Relaxed structures: Ibam SiSe2(110) on Cmce Bi2TeO6(111)

4 cells of SiSe2(110) on 2 of Bi2TeO6(111), with [1-1-3] along [11-2]; the film is strained by +0.4% and −3.7% in the plane and +0.6% along its normal. The learned potential PET-MAD placed the film on the substrate, for up to three pairs of terminations. DFT then relaxed up to 6 Å on each side of the interface, with the rest of the substrate held and the rest of the film rigid, and the same atoms of each slab alone.

The interface (40 Bi, 120 O, 64 Se, 32 Si and 20 Te atoms), relaxed in r2SCAN+rVV10:
276
Lattice="5.6972 8.4611 0 -9.4848 8.4611 0 0 0 51.84" pbc="T T F"
O 2.415 4.048 6.556
O 0.521 12.509 6.556
Bi -5.802 10.458 6.691
Bi 1.789 10.457 6.691
Bi -0.098 1.987 6.868
O -7.687 9.262 6.922
O -3.756 9.268 6.893
O -0.096 9.262 6.922
O 3.835 9.268 6.893
Bi -1.992 10.448 6.868
O -2.256 3.479 7.43
O -4.15 11.941 7.43
O -6.016 6.793 7.458
O 1.575 6.793 7.458
O -1.604 6.896 7.697
O -3.497 15.357 7.697
O -0.036 4.543 7.865
O -1.93 13.004 7.865
Te -5.649 5.052 8.083
Te 1.942 5.052 8.083
Te -1.881 5.142 8.176
Te -3.775 13.603 8.176
O -3.741 5.539 8.493
O -5.635 14 8.493
O -5.702 9.7 8.724
O 1.889 9.7 8.724
O -0.043 1.168 8.825
Bi -7.481 8.163 8.789
Bi 0.11 8.163 8.789
O -1.937 9.629 8.825
O 1.984 3.424 9.068
Bi -3.78 8.377 9.073
Bi 3.811 8.377 9.073
O 0.091 11.885 9.068
O -5.929 5.993 9.831
O 1.662 5.993 9.831
O -1.628 4.871 10.018
O -3.522 13.332 10.018
Bi 0.144 2.721 10.607
Bi -5.788 11.132 10.571
Bi 1.803 11.132 10.571
Bi -1.75 11.183 10.607
O -7.554 9.88 10.826
O -3.853 9.856 10.768
O 0.037 9.88 10.826
O 3.739 9.856 10.768
O -2.242 7.519 10.897
O -4.136 15.98 10.897
O -5.41 7.759 11.693
O 2.182 7.759 11.693
Te -5.713 5.907 11.772
Te -1.918 5.907 11.772
Te 1.878 5.907 11.772
O -0.031 6.384 11.777
Te -3.811 14.368 11.772
O -1.925 14.845 11.777
O 1.599 4.069 11.91
O -3.815 5.477 11.871
O -0.294 12.531 11.91
O -5.709 13.938 11.871
O -1.639 4.194 12.451
O -3.533 12.655 12.451
O -0.02 1.908 12.692
O -5.709 10.332 12.701
O 1.882 10.332 12.701
O -1.914 10.369 12.692
Bi -3.848 9.088 12.949
Bi 3.743 9.088 12.949
Bi -7.57 9.105 13.021
Bi 0.021 9.105 13.021
O -1.914 6.763 13.522
O -3.807 15.224 13.522
O -5.709 5.902 13.72
O 1.882 5.902 13.72
Bi -0.053 3.561 14.222
Bi -1.946 12.022 14.222
Bi -3.775 3.577 14.293
Bi -5.668 12.039 14.293
O -1.914 2.334 14.541
O -3.807 10.795 14.541
O -7.603 10.758 14.55
O -0.012 10.758 14.55
O -5.984 8.472 14.791
O 1.607 8.472 14.791
O -9.222 8.596 15.333
O -1.631 8.596 15.333
O -3.807 7.189 15.372
O 3.784 7.189 15.372
Te -5.705 6.758 15.47
Te -1.91 6.758 15.47
Te 1.886 6.758 15.47
Te -3.803 15.22 15.47
O -2.188 4.921 15.608
O -0.012 6.328 15.57
O -4.082 13.382 15.608
O -1.906 14.789 15.57
O -5.427 5.045 16.15
O 2.164 5.045 16.15
O -0.012 2.722 16.399
O -5.701 11.22 16.391
O -1.906 11.183 16.399
O 1.89 11.22 16.391
Bi -7.636 9.94 16.648
Bi -0.045 9.94 16.648
Bi -3.767 9.956 16.72
Bi 3.824 9.956 16.72
O -5.701 7.615 17.221
O 1.89 7.615 17.221
O -1.906 6.754 17.419
O -3.8 15.215 17.419
Bi -3.84 4.412 17.92
Bi -5.734 12.873 17.92
Bi 0.029 4.429 17.992
Bi -1.865 12.89 17.992
O -1.906 3.148 18.249
O 1.89 3.185 18.24
O -3.8 11.609 18.249
O -0.004 11.646 18.24
O -0.286 0.862 18.49
O -2.18 9.323 18.49
O -5.441 9.491 18.907
O 2.153 9.487 18.913
O 3.769 7.144 19.101
O -3.821 7.157 19.106
Te -5.702 7.641 19.179
Te -1.932 7.592 19.155
Te 1.892 7.637 19.179
O -7.62 8.119 19.189
O -0.03 8.116 19.187
Te -3.828 16.048 19.155
O -6.028 5.819 19.389
O 1.56 5.816 19.38
O -1.628 5.969 19.971
O -3.502 14.418 19.953
O -3.83 3.585 20.113
O 0.009 3.565 20.098
O -1.876 12.021 20.095
O -5.718 12.055 20.124
Bi -1.959 2.338 20.289
Bi -7.534 10.824 20.337
Bi -3.866 10.79 20.28
Bi 0.065 10.806 20.331
O 5.301 8.528 20.899
O -2.248 8.571 20.909
O -5.352 7.92 21.066
O 2.216 7.913 21.069
Bi -3.85 5.218 21.995
Bi 0.05 5.157 21.981
Bi -1.845 13.589 21.966
O -1.863 3.848 22.05
O 1.885 3.839 22.096
O -3.701 12.257 22.075
O -0.013 12.277 22.095
Bi -5.734 13.667 22.052
O -6.086 10.158 22.346
O -7.718 7.909 22.378
O 1.501 10.149 22.373
O -0.133 7.889 22.467
Te -2.004 8.286 22.735
Te -3.885 16.756 22.725
Te -5.824 8.316 22.926
Te 1.795 8.318 22.94
O -3.856 8.828 23.139
O 3.753 8.822 23.139
O 0.279 1.589 23.187
O -5.55 6.495 23.249
O -2.257 6.542 23.219
O 2.054 6.483 23.239
O -1.625 10.003 23.315
O -4.101 15.024 23.271
O -3.696 4.21 23.915
O -5.549 12.597 23.91
O -0.061 4.288 23.999
Bi -7.243 11.176 24.007
Bi 0.33 11.237 24.038
Bi -3.568 11.453 24.047
O -1.888 12.694 24.011
Bi -1.751 3.088 24.053
O 1.391 8.943 24.638
O -6.299 8.971 24.597
Se -0.725 7.366 25.962
Se -0.453 0.906 26.301
Se -5.726 5.293 26.404
Se 2.877 6.606 26.87
Se -5.434 11.711 26.886
Si 0.965 7.697 27.409
Se -2.214 4.328 27.575
Se -1.897 10.704 27.634
Si 3.594 8.588 27.652
Se 1.689 9.819 27.839
Si -1.588 6.513 27.882
Si -4.194 5.342 28.095
Se -6.92 8.471 28.051
Si -1.125 12.8 28.145
Si 0.551 1.01 28.343
Si -3.766 11.76 28.408
Se -3.527 7.452 28.608
Si -6.374 10.593 28.62
Se -3.039 13.873 28.762
Se 1.103 3.1 29.044
Se 0.081 6.849 29.36
Se 4.672 8.56 29.683
Se 0.399 12.835 29.833
Se -4.764 10.788 30.211
Se -2.013 3.607 31.54
Se 3.207 5.722 31.54
Se -6.755 7.838 31.54
Se -1.536 9.953 31.54
Se 1.369 2.745 32.833
Se -3.373 6.976 32.833
Se 1.846 9.091 32.833
Se -2.896 13.322 32.833
Si -0.579 3.818 33.289
Si 2.034 4.869 33.288
Si -5.322 8.048 33.289
Si -2.709 9.099 33.288
Si -0.102 10.164 33.289
Si 2.511 11.214 33.288
Si -4.844 14.394 33.289
Si -2.231 15.445 33.288
Se 0.087 5.94 33.747
Se 5.307 8.056 33.747
Se -4.656 10.171 33.747
Se 0.564 12.286 33.747
Se -1.752 2.963 35.037
Se -6.495 7.194 35.037
Se -1.275 9.309 35.037
Se -6.017 13.539 35.037
Se 1.537 2.334 36.669
Se -3.206 6.565 36.669
Se 2.014 8.68 36.669
Se -2.728 12.911 36.669
Se 0.176 5.703 37.962
Se -4.566 9.934 37.962
Se 0.654 12.049 37.962
Se -4.089 16.28 37.962
Si 0.363 1.481 38.417
Si -4.379 5.711 38.417
Si -1.772 6.776 38.418
Si 0.841 7.827 38.417
Si 3.448 8.891 38.418
Si -6.514 11.006 38.418
Si -3.902 12.057 38.417
Si -1.294 13.122 38.418
Se -1.583 2.553 38.876
Se -6.326 6.783 38.876
Se -1.106 8.898 38.876
Se -5.848 13.129 38.876
Se -2.945 5.921 40.166
Se 2.275 8.036 40.166
Se -7.687 10.152 40.166
Se -2.468 12.267 40.166
Se 0.417 5.128 41.762
Se -4.325 9.358 41.762
Se 0.895 11.474 41.762
Se -3.848 15.704 41.762
Se -1.409 2.138 43.098
Se -6.151 6.368 43.098
Se -0.932 8.484 43.098
Se -5.674 12.714 43.098
Si -3.365 3.214 43.504
Si -0.756 4.272 43.505
Si 1.854 5.329 43.504
Si -8.108 7.444 43.504
Si -5.498 8.503 43.505
Si -2.888 9.56 43.504
Si -0.279 10.618 43.505
Si -5.021 14.849 43.505
Se -2.708 5.343 43.933
Se 2.511 7.459 43.933
Se -7.451 9.574 43.933
Se -2.231 11.689 43.933
Se 0.679 4.48 45.246
Se -4.063 8.71 45.246
Se 1.157 10.826 45.246
Se -3.586 15.056 45.246

The strained slab of Ibam SiSe2(110) alone (64 Se and 32 Si atoms), relaxed in r2SCAN+rVV10:
96
Lattice="5.6972 8.4611 0 -9.4848 8.4611 0 0 0 32" pbc="T T F"
Se -0.923 0.868 6.613
Se -5.667 5.1 6.613
Se -0.446 7.214 6.613
Se -5.187 11.448 6.614
Se -2.279 4.236 7.913
Se 2.943 6.351 7.914
Se -7.019 8.469 7.913
Se -1.8 10.584 7.915
Si 0.512 1.076 8.354
Si -4.232 5.306 8.355
Si -1.619 6.364 8.355
Si 0.989 7.419 8.355
Si 3.603 8.478 8.355
Si -6.359 10.596 8.355
Si -3.753 11.654 8.356
Si -1.14 12.712 8.356
Se 1.169 3.211 8.767
Se -3.575 7.441 8.767
Se 1.646 9.555 8.768
Se -3.097 13.789 8.769
Se -0.182 6.562 10.103
Se 5.04 8.678 10.102
Se -4.923 10.796 10.104
Se 0.297 12.91 10.104
Se -2.041 3.666 11.688
Se 3.178 5.781 11.688
Se -6.784 7.896 11.688
Se -1.564 10.011 11.688
Se 1.341 2.804 12.981
Se -3.402 7.034 12.981
Se 1.818 9.15 12.981
Se -2.924 13.38 12.981
Si -0.607 3.876 13.437
Si 2.005 4.927 13.437
Si -5.35 8.107 13.437
Si -2.737 9.158 13.437
Si -0.13 10.222 13.437
Si 2.483 11.273 13.437
Si -4.872 14.453 13.437
Si -2.26 15.503 13.437
Se 0.058 5.999 13.895
Se 5.278 8.114 13.895
Se -4.684 10.229 13.895
Se 0.536 12.345 13.895
Se -1.78 3.022 15.185
Se 3.439 5.137 15.185
Se -6.523 7.252 15.185
Se -1.303 9.367 15.185
Se 1.508 2.393 16.817
Se -3.234 6.623 16.817
Se 1.986 8.739 16.817
Se -2.757 12.969 16.817
Se 0.148 5.762 18.11
Se -4.595 9.992 18.11
Se 0.625 12.108 18.11
Se -4.117 16.338 18.11
Si 0.335 1.539 18.565
Si -4.407 5.77 18.565
Si -1.8 6.834 18.566
Si 0.812 7.885 18.565
Si 3.42 8.95 18.566
Si -6.543 11.065 18.566
Si -3.93 12.116 18.565
Si -1.323 13.18 18.566
Se -1.612 2.611 19.024
Se -6.354 6.842 19.024
Se -1.134 8.957 19.024
Se -5.877 13.187 19.024
Se -2.973 5.979 20.314
Se 2.246 8.095 20.314
Se -7.716 10.21 20.314
Se -2.496 12.325 20.314
Se 0.389 5.186 21.91
Se -4.354 9.417 21.91
Se 0.866 11.532 21.91
Se -3.876 15.762 21.91
Se -1.437 2.196 23.247
Se -6.18 6.427 23.247
Se -0.96 8.542 23.247
Se -5.702 12.773 23.247
Si -3.394 3.272 23.652
Si -0.784 4.331 23.653
Si 1.826 5.388 23.652
Si -8.136 7.503 23.652
Si -5.527 8.561 23.653
Si -2.916 9.618 23.652
Si -0.307 10.677 23.653
Si -5.049 14.907 23.653
Se -2.737 5.402 24.081
Se 2.483 7.517 24.081
Se -7.479 9.632 24.081
Se -2.259 11.748 24.081
Se 0.651 4.538 25.395
Se -4.091 8.769 25.395
Se 1.128 10.884 25.395
Se -3.614 15.115 25.395

The interface (40 Bi, 120 O, 64 Se, 32 Si and 20 Te atoms), relaxed in r2SCAN+rVV10:
276
Lattice="5.6972 8.4611 0 -9.4848 8.4611 0 0 0 51.84" pbc="T T F"
O -2.584 4.561 6.547
O -4.478 13.022 6.547
Bi 0.14 1.989 7.027
Bi -1.754 10.45 7.027
O -7.635 9.244 7.109
O -0.044 9.244 7.109
O -3.603 9.27 7.122
O 3.988 9.27 7.122
Bi -5.325 10.631 7.087
Bi 2.266 10.631 7.087
O -5.918 6.871 7.451
O 1.673 6.871 7.451
O 2.172 3.449 7.913
O -0.099 4.643 7.943
O 0.278 11.91 7.913
O -1.992 13.104 7.943
Te -2.053 5.077 8.248
O -1.842 6.951 8.184
Te -3.947 13.538 8.248
O -3.736 15.412 8.184
Te -5.784 5.241 8.254
Te 1.807 5.241 8.254
O -2.25 3.182 8.684
O -4.144 11.644 8.684
O -3.928 5.498 8.877
O 3.663 5.498 8.877
O 0.042 1.195 9.038
O -5.692 9.61 8.994
O 1.899 9.61 8.994
O -1.851 9.656 9.038
Bi -7.543 8.317 9.067
Bi 0.048 8.317 9.067
Bi -3.603 8.23 9.203
Bi 3.989 8.23 9.203
O -6.291 5.634 10.021
O 1.3 5.634 10.021
O -1.622 5.063 10.189
O -3.516 13.524 10.189
Bi -5.658 11.099 10.689
Bi 1.933 11.099 10.689
Bi 0.008 2.745 10.822
Bi -1.886 11.207 10.822
O -7.582 9.925 10.934
O 0.009 9.925 10.934
O -3.794 9.922 11.018
O 3.797 9.922 11.018
O -2.277 7.605 11.187
O -4.171 16.066 11.187
O -5.348 7.712 11.653
O 2.243 7.712 11.653
Te -5.713 5.907 11.928
Te -1.918 5.907 11.928
Te 1.878 5.907 11.928
Te -3.811 14.368 11.928
O -3.815 5.477 12.027
O -0.013 6.421 12.033
O -5.709 13.938 12.027
O -1.907 14.882 12.033
O 1.599 4.069 12.066
O -0.294 12.531 12.066
O -1.639 4.194 12.608
O -3.533 12.655 12.608
O -0.02 1.908 12.849
O -1.914 10.369 12.849
O -5.709 10.332 12.857
O 1.882 10.332 12.857
Bi -3.848 9.088 13.106
Bi 3.743 9.088 13.106
Bi -7.57 9.105 13.177
Bi 0.021 9.105 13.177
O -1.914 6.763 13.679
O -3.807 15.224 13.679
O -5.709 5.902 13.877
O 1.882 5.902 13.877
Bi -3.775 3.577 14.449
Bi -0.053 3.561 14.378
Bi -5.668 12.039 14.449
Bi -1.946 12.022 14.378
O -1.914 2.334 14.698
O -7.603 10.758 14.707
O -3.807 10.795 14.698
O -0.012 10.758 14.707
O -5.984 8.472 14.948
O 1.607 8.472 14.948
O -3.807 7.189 15.528
O 3.784 7.189 15.528
O -9.222 8.596 15.489
O -1.631 8.596 15.489
Te -5.705 6.758 15.627
Te -1.91 6.758 15.627
Te 1.886 6.758 15.627
Te -3.803 15.22 15.627
O -0.012 6.328 15.726
O -1.906 14.789 15.726
O -2.188 4.921 15.765
O -4.082 13.382 15.765
O -5.427 5.045 16.306
O 2.164 5.045 16.306
O -5.701 11.22 16.547
O 1.89 11.22 16.547
O -0.012 2.722 16.556
O -1.906 11.183 16.556
Bi -7.636 9.94 16.805
Bi -0.045 9.94 16.805
Bi -3.767 9.956 16.876
Bi 3.824 9.956 16.876
O -5.701 7.615 17.377
O 1.89 7.615 17.377
O -1.906 6.754 17.576
O -3.8 15.215 17.576
Bi -3.84 4.412 18.077
Bi 0.029 4.429 18.148
Bi -5.734 12.873 18.077
Bi -1.865 12.89 18.148
O -1.906 3.148 18.405
O 1.89 3.185 18.397
O -3.8 11.609 18.405
O -0.004 11.646 18.397
O -0.286 0.862 18.646
O -2.18 9.323 18.646
O 0 8.037 19.046
O -7.589 8.087 19.026
O -5.357 9.494 19.008
O 2.211 9.447 19.115
Te 1.893 7.613 19.289
Te -5.706 7.674 19.289
Te -1.871 7.608 19.367
Te -3.756 16.067 19.358
O 1.659 5.78 19.468
O -5.977 5.863 19.588
O 3.804 7.231 19.603
O -3.806 7.275 19.633
O -1.571 5.874 19.996
O -3.425 14.339 19.989
O 0.011 3.574 20.221
O -1.874 12.023 20.226
O -3.804 3.518 20.277
O -5.685 11.989 20.302
Bi -1.905 2.284 20.409
Bi -3.805 10.74 20.398
Bi -0.038 10.836 20.534
Bi -7.638 10.856 20.53
O -9.2 8.467 21.094
O -1.672 8.477 21.109
O 1.468 7.853 21.19
O -6.092 8.213 21.16
Bi -3.806 5.22 22.025
Bi -0.188 5.332 22.023
Bi -2.052 13.785 22.033
O -1.888 3.876 22.133
O -3.754 12.336 22.137
Bi -5.676 13.689 22.052
O 1.858 3.937 22.189
O -0.007 12.349 22.204
O 3.764 8.661 22.399
O -3.831 8.745 22.657
O 0.379 1.795 22.858
O -2.046 6.485 22.939
O -1.499 10.247 22.87
O -3.912 14.937 22.921
Te 1.946 8.238 22.961
Te -5.702 8.274 22.982
Te -1.868 8.365 23.128
Te -3.811 16.835 23.08
O 1.729 10.059 23.281
O -5.346 6.53 23.409
O -7.556 7.929 23.406
O 0.08 7.902 23.372
O -5.911 10.066 23.421
O 2.389 6.613 23.658
O -3.742 4.271 24.007
O -5.628 12.661 23.962
Bi -1.944 3.119 24.144
Bi 1.726 3.138 24.128
O -0.142 4.377 24.063
Bi -3.798 11.493 24.124
O -2 12.8 24.082
Bi -0.164 11.567 24.162
O 5.157 8.577 24.801
O -2.187 8.573 24.901
Se -4.597 6.886 26.345
Se -4.247 13.69 26.343
Se 0.718 8.984 26.498
Se 0.109 2.226 26.76
Se 1.831 5.55 27.607
Se -7.915 7.812 27.824
Se -2.81 9.905 27.756
Se -3.182 3.492 27.875
Si -5.997 6.649 28.122
Si -3.435 7.734 28.081
Si -0.856 8.821 28.127
Si -5.608 13.12 28.065
Si -2.961 14.171 28.159
Si 1.304 3.438 28.255
Si 1.763 9.839 28.323
Se -1.048 12.973 28.448
Si -1.31 2.352 28.512
Se -1.464 6.671 28.467
Se -6.131 10.932 28.457
Se 3.636 8.736 28.977
Se -4.798 7.446 29.881
Se -4.438 13.88 29.87
Se 0.203 9.69 29.951
Se -0.029 3.327 30.108
Se -3.5 4.052 31.539
Se 1.719 6.167 31.539
Se -8.243 8.282 31.539
Se -3.023 10.398 31.539
Se -1.663 7.029 32.832
Se 3.557 9.144 32.832
Se -6.405 11.259 32.832
Se -1.185 13.375 32.832
Si -2.327 4.906 33.287
Si 0.286 5.956 33.288
Si 2.893 7.021 33.287
Si -7.069 9.136 33.287
Si -4.457 10.187 33.288
Si -1.85 11.252 33.287
Si 0.763 12.302 33.288
Si -3.979 16.533 33.288
Se -0.38 3.834 33.746
Se -5.123 8.064 33.746
Se 0.097 10.18 33.746
Se -4.645 14.41 33.746
Se -3.761 4.696 35.036
Se 1.459 6.811 35.036
Se -8.504 8.926 35.036
Se -3.284 11.042 35.036
Se -1.83 7.44 36.668
Se 3.39 9.555 36.668
Se -6.573 11.67 36.668
Se -1.353 13.786 36.668
Se -0.47 4.071 37.961
Se -5.212 8.301 37.961
Se 0.008 10.417 37.961
Se -4.735 14.647 37.961
Si -1.134 1.948 38.416
Si 1.478 2.998 38.417
Si -5.877 6.178 38.416
Si -3.264 7.229 38.417
Si -0.657 8.293 38.416
Si 1.956 9.344 38.417
Si -5.399 12.524 38.416
Si -2.787 13.575 38.417
Se -3.93 5.106 38.874
Se 1.29 7.222 38.874
Se -8.672 9.337 38.874
Se -3.453 11.452 38.874
Se -2.091 8.084 40.165
Se 3.129 10.199 40.165
Se -6.833 12.314 40.165
Se -1.614 14.43 40.165
Se -0.711 4.646 41.761
Se 4.509 6.762 41.761
Se -5.453 8.877 41.761
Se -0.233 10.992 41.761
Se 0.638 1.291 43.097
Se -4.104 5.521 43.097
Se 1.116 7.636 43.097
Se -3.627 11.867 43.097
Si -2.148 4.445 43.503
Si 0.462 5.502 43.504
Si 3.072 6.56 43.503
Si -6.89 8.676 43.503
Si -4.28 9.732 43.504
Si -1.671 10.791 43.503
Si 0.94 11.848 43.504
Si -3.803 16.078 43.504
Se 2.415 4.431 43.931
Se -2.327 8.661 43.931
Se 2.892 10.777 43.931
Se -1.85 15.007 43.931
Se -0.973 5.294 45.245
Se 4.247 7.41 45.245
Se -5.715 9.525 45.245
Se -0.495 11.64 45.245
